Relaxed crystal structures

TaH (I-4m2), relaxed in r2SCAN:
{"group": "I-4m2", "cell": {"a": 3.418, "c": 3.499}, "sites": [["Ta", "2a", 0, 0, 0], ["H", "2c", 0, 0.5, 0.25]]}

NbH (I-4m2), relaxed in r2SCAN:
{"group": "I-4m2", "cell": {"a": 3.457, "c": 3.485}, "sites": [["Nb", "2a", 0, 0, 0], ["H", "2c", 0, 0.5, 0.25]]}

HfH (P-3m1), relaxed in PBEsol:
{"group": "P-3m1", "cell": {"a": 3.167, "c": 5.534}, "sites": [["Hf", "2d", "1/3", "2/3", 0.2302], ["H", "2d", "1/3", "2/3", 0.6031]]}

SrH (P-3m1), relaxed in r2SCAN:
{"group": "P-3m1", "cell": {"a": 4.136, "c": 7.028}, "sites": [["Sr", "2d", "1/3", "2/3", 0.2668], ["H", "2d", "1/3", "2/3", 0.62]]}

YH (P-3m1), relaxed in PBEsol:
{"group": "P-3m1", "cell": {"a": 3.68, "c": 5.761}, "sites": [["Y", "2d", "1/3", "2/3", 0.2632], ["H", "2d", "1/3", "2/3", 0.6499]]}

TaH (P4/nmm), relaxed in PBEsol:
{"group": "P4/nmm", "origin": 1, "cell": {"a": 3.371, "c": 3.541}, "sites": [["Ta", "2c", 0, 0.5, 0.2641], ["H", "2a", 0, 0, 0]]}

TaH (P3121), relaxed in PBEsol:
{"group": "P3_121", "cell": {"a": 4.855, "c": 2.951}, "sites": [["Ta", "3a", 0.3238, 0, "1/3"], ["H", "3b", 0.5787, 0, "5/6"]]}

LuH (R-3m), relaxed in PBEsol:
{"group": "R-3m", "cell": {"a": 3.521, "c": 17.222}, "sites": [["Lu", "6c", 0, 0, 0.2466], ["H", "6c", 0, 0, 0.1242]]}

LuH (P-3m1), relaxed in r2SCAN:
{"group": "P-3m1", "cell": {"a": 3.562, "c": 5.598}, "sites": [["Lu", "2d", "1/3", "2/3", 0.2625], ["H", "2d", "1/3", "2/3", 0.6477]]}
